Relaxed point defects in Sc3Ni6Al2 (Im-3m)

Each is one defect in a periodic cell, named by the atoms that it adds and removes. Nearby atoms may have rearranged, and its site needn't be the most stable one. Unless it was free, the lattice is the bulk crystal's, which may come from another functional.

One Sc vacancy (Al16Ni48Sc23), relaxed in r2SCAN:
87
Lattice="-8.5575 -8.5575 0 -8.5575 0 8.5575 17.1149 17.1149 -17.1149" pbc="T T T"
Sc 12.837 12.839 -15.323
Sc 8.542 8.557 -14.604
Ni 8.572 11.44 -14.232
Ni 7.183 7.183 -12.832
Ni 7.183 9.932 -12.832
Sc 10.34 12.836 -12.836
Sc 12.837 15.323 -12.839
Ni 2.957 8.557 -11.5
Ni 5.64 8.557 -11.459
Ni 8.552 11.462 -11.462
Ni 8.572 14.232 -11.44
Al 2.158 6.447 -10.668
Al 6.39 6.423 -10.692
Al 6.39 10.692 -10.692
Al 10.69 10.701 -10.701
Ni 1.378 4.293 -9.929
Ni 4.259 7.211 -9.904
Ni 4.259 9.904 -9.904
Ni 7.183 12.832 -9.932
Sc 0.001 2.492 -8.557
Ni 2.902 2.902 -8.557
Ni 2.957 5.615 -8.557
Ni 5.64 5.655 -8.557
Sc 6.064 8.557 -8.557
Ni 2.957 11.5 -8.557
Ni 5.64 11.459 -8.557
Sc 8.542 14.604 -8.557
Ni 1.378 4.293 -7.186
Ni 4.259 7.211 -7.211
Ni 4.259 9.904 -7.211
Ni 7.183 12.832 -7.183
Al 2.133 2.143 -6.414
Al -2.135 6.422 -6.422
Al 2.158 6.447 -6.447
Al 6.39 6.423 -6.423
Al 2.158 10.668 -6.447
Al 6.39 10.692 -6.423
Ni -0.006 2.905 -5.652
Ni 0.014 5.675 -5.675
Ni 5.64 8.557 -5.655
Ni 2.957 8.557 -5.615
Sc -4.278 -1.791 -4.276
Ni -1.375 -1.375 -4.283
Ni -1.375 1.375 -4.283
Sc -4.278 1.791 -4.276
Sc -1.781 4.279 -4.279
Sc 1.783 4.279 -4.279
Ni 1.378 7.186 -4.293
Ni 1.378 9.929 -4.293
Ni -2.912 0 -2.912
Ni 0.014 2.883 -2.883
Ni -0.006 5.652 -2.905
Ni 2.902 8.557 -2.902
Sc -0.015 0 -2.511
Sc 0.001 8.557 -2.492
Al -2.135 2.136 -2.136
Al 2.133 6.414 -2.143
Sc -4.278 -4.276 -1.791
Sc -4.278 4.276 -1.791
Ni -7.18 -4.293 -1.371
Ni -4.281 -1.376 -1.376
Ni -4.281 1.376 -1.376
Ni -1.375 4.283 -1.375
Ni -5.655 -2.902 0
Ni -2.912 -2.912 0
Sc -8.556 -2.492 0
Sc -6.073 0 0
Sc -2.511 0 0
Sc -0.015 2.511 0
Ni -2.912 2.912 0
Ni -7.18 -4.293 1.371
Ni -4.281 -1.376 1.376
Ni -4.281 1.376 1.376
Ni -1.375 4.283 1.375
Sc -4.278 4.276 1.791
Al -10.692 -6.422 2.136
Al -6.425 -2.143 2.143
Sc -8.556 0 2.492
Ni -8.563 -2.905 2.905
Ni -5.655 0 2.902
Ni -2.912 0 2.912
Sc -10.338 -4.279 4.279
Ni -7.18 -1.371 4.293
Ni -7.18 1.371 4.293
Sc -4.278 1.791 4.276
Al -14.957 -6.447 6.447
Al -10.692 -2.136 6.422

One Ni vacancy (Al16Ni47Sc24), relaxed in r2SCAN:
87
Lattice="-8.5575 -8.5575 0 -8.5575 0 8.5575 17.1149 17.1149 -17.1149" pbc="T T T"
Sc 12.815 12.826 -15.313
Al 10.627 10.706 -14.966
Al 14.967 14.967 -14.969
Ni 5.675 8.568 -14.21
Sc 10.247 12.787 -12.885
Ni 7.218 9.927 -12.828
Ni 9.897 9.927 -12.828
Sc 12.833 15.32 -12.838
Ni 2.91 8.557 -11.463
Ni 5.645 8.556 -11.466
Ni 8.557 11.428 -11.376
Al 6.412 6.421 -10.694
Al 6.406 10.697 -10.695
Al 10.691 14.969 -10.704
Sc 4.276 4.277 -10.353
Ni 1.377 4.278 -9.921
Ni 4.27 7.188 -9.927
Ni 4.272 9.933 -9.925
Ni 7.18 12.835 -9.921
Ni 5.645 5.649 -8.559
Ni 2.91 5.652 -8.557
Sc 0 6.06 -8.551
Sc 2.464 8.565 -8.55
Sc 6.061 8.563 -8.552
Ni 5.638 11.47 -8.553
Sc 0 2.485 -8.541
Ni 1.379 4.275 -7.185
Ni 4.272 7.19 -7.182
Ni 4.259 9.934 -7.181
Ni 7.178 12.833 -7.185
Al 2.148 6.409 -6.412
Al 6.406 6.42 -6.418
Al 6.404 10.7 -6.415
Sc 0 0.017 -6.073
Sc 0 8.516 -6.057
Ni 0 2.902 -5.656
Ni 0 5.64 -5.653
Ni 2.883 8.568 -5.653
Ni 5.638 8.562 -5.645
Sc -4.276 -1.795 -4.28
Ni -1.377 -1.364 -4.28
Ni -1.379 1.372 -4.282
Sc -1.793 4.278 -4.28
Sc 1.793 4.278 -4.28
Ni -1.37 7.177 -4.272
Ni 1.37 7.177 -4.272
Sc 4.258 10.359 -4.289
Ni -5.645 -0.002 -2.908
Ni -2.91 0 -2.905
Ni 0 2.904 -2.917
Ni 0 5.649 -2.909
Sc 0 0.006 -2.497
Sc 0 8.556 -2.474
Al -6.412 -2.136 -2.136
Al -6.406 2.139 -2.138
Al -2.148 2.146 -2.148
Ni -4.27 -1.369 -1.369
Ni -4.272 1.376 -1.368
Ni -1.37 4.285 -1.38
Ni 1.37 4.285 -1.38
Ni -5.675 -5.653 0.011
Ni -5.645 -2.908 -0.002
Ni -2.91 -2.905 0
Sc -6.061 0.006 0.006
Sc -2.464 0.007 0.007
Sc 0 2.501 -0.042
Ni -5.638 2.912 0.005
Ni -2.883 2.905 0.011
Sc 0 6.084 -0.002
Ni -9.897 -4.271 1.37
Ni -7.218 -4.271 1.37
Ni -4.272 -1.368 1.376
Ni -4.259 1.377 1.377
Sc -4.258 4.269 1.802
Al -10.627 -6.409 2.149
Al -6.406 -2.138 2.139
Al -6.404 2.143 2.143
Ni -8.557 -2.818 2.87
Ni -5.638 0.005 2.912
Sc -10.247 -4.328 4.23
Sc -12.815 -6.756 4.269
Ni -7.18 -1.364 4.278
Ni -7.178 1.372 4.275
Ni -8.557 -2.921 5.636
Al -10.691 -2.146 6.411
Al -6.41 2.146 6.409
Sc -12.833 -4.28 6.762

One Al vacancy (Al15Ni48Sc24), relaxed in r2SCAN:
87
Lattice="-8.5575 -8.5575 0 -8.5575 0 8.5575 17.1149 17.1149 -17.1149" pbc="T T T"
Ni 11.45 11.45 -17.07
Sc 12.808 12.808 -15.334
Al 14.976 14.976 -14.976
Sc 8.585 8.585 -14.617
Ni 5.655 8.556 -14.207
Ni 8.602 11.45 -14.222
Ni 9.944 9.944 -12.881
Sc 10.338 12.808 -12.864
Ni 7.187 7.187 -12.833
Ni 7.188 9.926 -12.839
Sc 12.832 15.319 -12.841
Ni 2.908 8.556 -11.46
Ni 5.649 8.556 -11.466
Ni 8.56 11.468 -11.466
Sc 8.585 8.585 -11.072
Al 6.428 6.428 -10.687
Al 6.418 10.697 -10.697
Al 10.694 10.694 -10.71
Al 10.697 14.976 -10.697
Sc 4.274 4.274 -10.353
Ni 4.281 7.187 -9.928
Ni 4.276 9.926 -9.927
Ni 7.187 12.838 -9.928
Ni 9.928 12.837 -9.934
Sc 0.003 2.491 -8.554
Ni 2.906 2.906 -8.561
Ni 5.649 5.649 -8.559
Ni 2.908 5.655 -8.559
Sc 0.004 6.075 -8.553
Ni 5.649 11.468 -8.554
Sc 2.498 8.585 -8.53
Sc 6.043 8.585 -8.53
Ni 1.372 4.282 -7.185
Ni 4.276 7.188 -7.189
Ni 4.234 9.944 -7.171
Ni 7.181 12.837 -7.187
Sc 4.275 4.275 -6.77
Al 2.139 2.139 -6.418
Al 2.142 6.431 -6.415
Al 6.418 6.418 -6.418
Al 6.405 10.694 -6.421
Sc 0.003 0.003 -6.066
Ni -0.003 2.906 -5.651
Ni 2.893 8.602 -5.665
Ni -2.909 0.003 -5.647
Ni -0.001 5.655 -5.649
Ni -1.37 -1.37 -4.277
Ni -1.376 1.37 -4.278
Ni 1.372 1.372 -4.276
Sc -1.796 4.274 -4.283
Sc 1.787 4.275 -4.282
Sc 4.251 6.793 -4.306
Ni 1.368 7.188 -4.282
Sc 4.251 10.338 -4.306
Ni -5.647 0.003 -2.909
Ni -2.908 -0.003 -2.908
Ni -0.001 2.908 -2.903
Ni -0.002 5.649 -2.909
Sc 0.004 0.004 -2.483
Al -6.415 -6.415 -2.126
Al -2.149 -2.149 -2.149
Al -2.139 2.139 -2.139
Al 2.139 6.418 -2.139
Sc -4.306 -4.306 -1.764
Ni -4.277 -1.37 -1.37
Ni -4.278 1.37 -1.376
Ni -1.37 4.281 -1.37
Ni 1.368 4.276 -1.37
Sc -8.53 -6.06 0.028
Ni -5.647 -2.909 0.003
Ni -2.908 -2.908 -0.003
Sc -8.53 -2.515 0.028
Sc -6.066 0.003 0.003
Sc -2.483 0.004 0.004
Ni -2.903 2.908 -0.001
Ni -7.171 -4.323 1.386
Ni -4.278 -1.376 1.37
Ni -4.276 1.372 1.372
Ni -1.37 4.276 1.368
Al -10.684 -6.415 2.142
Al -6.421 -2.152 2.137
Ni -8.554 -2.909 2.91
Ni -5.651 -0.003 2.906
Sc -10.322 -4.306 4.251
Ni -7.187 -1.376 4.28
Sc -4.282 1.787 4.275
Ni -8.56 -2.908 5.649
